Relaxed crystal structures

BaPt3Zn2P2 (P-3m1), relaxed in r2SCAN:
{"group": "P-3m1", "cell": {"a": 5.775, "c": 5.776}, "sites": [["Ba", "1b", 0, 0, 0.5], ["Pt", "3e", 0.5, 0, 0], ["P", "2d", "1/3", "2/3", 0.2813], ["Zn", "2d", "1/3", "2/3", 0.673]]}

ZnP4 (P21/c), relaxed in r2SCAN:
{"group": "P2_1/c", "cell": {"a": 5.022, "b": 5.023, "c": 7.404, "beta": 100.62}, "sites": [["Zn", "2a", 0, 0, 0], ["P", "4e", 0.7602, 0.2086, 0.2535], ["P", "4e", 0.3948, 0.3861, 0.0966]]}
